Relaxed crystal structures

GdBi2O4Cl (P4/mmm), relaxed in PBE:
{"group": "P4/mmm", "cell": {"a": 3.921, "c": 9.139}, "sites": [["Gd", "1a", 0, 0, 0], ["Bi", "2h", 0.5, 0.5, 0.2772], ["O", "4i", 0, 0.5, 0.1555], ["Cl", "1b", 0, 0, 0.5]]}

EuGdO2Cl (C2/m), relaxed in PBE:
{"group": "I2/m", "cell": {"a": 6.848, "b": 3.933, "c": 14.23, "beta": 89.71}, "sites": [["Gd", "4i", 0.8323, 0, 0.094], ["Eu", "4i", 0.3345, 0.5, 0.1031], ["O", "4i", 0.6789, 0.5, 0.0672], ["O", "4i", 0.1548, 0, 0.0655], ["Cl", "4i", 0.9897, 0.5, 0.2489]]}

Eu2(BO3)Cl (P-3m1), relaxed in PBE:
{"group": "P-3m1", "cell": {"a": 5.292, "c": 9.958}, "sites": [["Eu", "2d", "2/3", "1/3", 0.0767], ["Eu", "2d", "1/3", "2/3", 0.3115], ["B", "2c", 0, 0, 0.1396], ["O", "6i", 0.1514, 0.3028, 0.1377], ["Cl", "2d", "2/3", "1/3", 0.3845]]}

Eu4O3Cl2 (P-3m1), relaxed in PBE:
{"group": "P-3m1", "cell": {"a": 7.964, "c": 7.221}, "sites": [["Eu", "6i", 0.1611, 0.3222, 0.1953], ["Eu", "2d", "2/3", "1/3", 0.2264], ["O", "6i", 0.8288, 0.6576, 0.1272], ["Cl", "1b", 0, 0, 0.5], ["Cl", "3f", 0.5, 0, 0.5]]}

Eu2O(OH)Cl (C2/m), relaxed in PBE:
{"group": "I2/m", "cell": {"a": 7.399, "b": 4.106, "c": 14.352, "beta": 89.83}, "sites": [["Eu", "4i", 0.8624, 0, 0.0998], ["Eu", "4i", 0.309, 0.5, 0.0962], ["O", "4i", 0.6583, 0.5, 0.0837], ["O", "4i", 0.1711, 0, 0.0605], ["H", "4i", 0.6458, 0.5, 0.1516], ["Cl", "4i", 1.0021, 0.5, 0.2476]]}

Eu2ScO3Cl (P4/nmm), relaxed in PBE:
{"group": "P4/nmm", "origin": 2, "cell": {"a": 4.094, "c": 14.049}, "sites": [["Eu", "2c", 0.75, 0.75, 0.0942], ["Eu", "2c", 0.75, 0.75, 0.3466], ["Sc", "2c", 0.25, 0.25, 0.2139], ["O", "4f", 0.75, 0.25, 0.2363], ["O", "2c", 0.25, 0.25, 0.072], ["Cl", "2c", 0.25, 0.25, 0.4241]]}

Gd2BiO3Cl3 (Pmmn), relaxed in PBE:
{"group": "Pmmn", "origin": 2, "cell": {"a": 11.696, "b": 3.842, "c": 8.715}, "sites": [["Bi", "2a", 0.25, 0.25, 0.1387], ["Gd", "4f", 0.5813, 0.25, 0.1418], ["O", "2b", 0.25, 0.75, 0.0027], ["O", "4f", 0.4145, 0.25, 0.0044], ["Cl", "2a", 0.25, 0.25, 0.701], ["Cl", "4f", 0.5553, 0.25, 0.6885]]}

Gd3Bi3O8Cl2 (P4mm), relaxed in PBE:
{"group": "P4mm", "cell": {"a": 5.545, "c": 9.142}, "sites": [["Gd", "2c", 0.5, 0, 0], ["Gd", "1a", 0, 0, 0.2689], ["Bi", "1b", 0.5, 0.5, 0.2662], ["Bi", "1a", 0, 0, 0.7206], ["Bi", "1b", 0.5, 0.5, 0.7186], ["O", "4d", 0.2497, 0.2497, 0.1486], ["O", "4d", 0.2499, 0.2499, 0.8375], ["Cl", "2c", 0.5, 0, 0.473]]}

LaGd2O3Cl3 (Pmmn), relaxed in PBE:
{"group": "Pmmn", "origin": 2, "cell": {"a": 12.037, "b": 4.016, "c": 6.907}, "sites": [["La", "2a", 0.25, 0.25, 0.1838], ["Gd", "4f", 0.5841, 0.25, 0.1629], ["O", "2b", 0.25, 0.75, -0.0011], ["O", "4f", 0.4194, 0.25, -0.0008], ["Cl", "2a", 0.25, 0.25, 0.6382], ["Cl", "4f", 0.5804, 0.25, 0.6276]]}

Gd2YO3Cl3 (Pmmn), relaxed in PBE:
{"group": "Pmmn", "origin": 2, "cell": {"a": 11.821, "b": 3.94, "c": 6.808}, "sites": [["Y", "2a", 0.25, 0.25, 0.1621], ["Gd", "4f", 0.5832, 0.25, 0.1704], ["O", "2b", 0.25, 0.75, 0.0009], ["O", "4f", 0.4159, 0.25, 0.0004], ["Cl", "2a", 0.25, 0.25, 0.6287], ["Cl", "4f", 0.5844, 0.25, 0.6309]]}
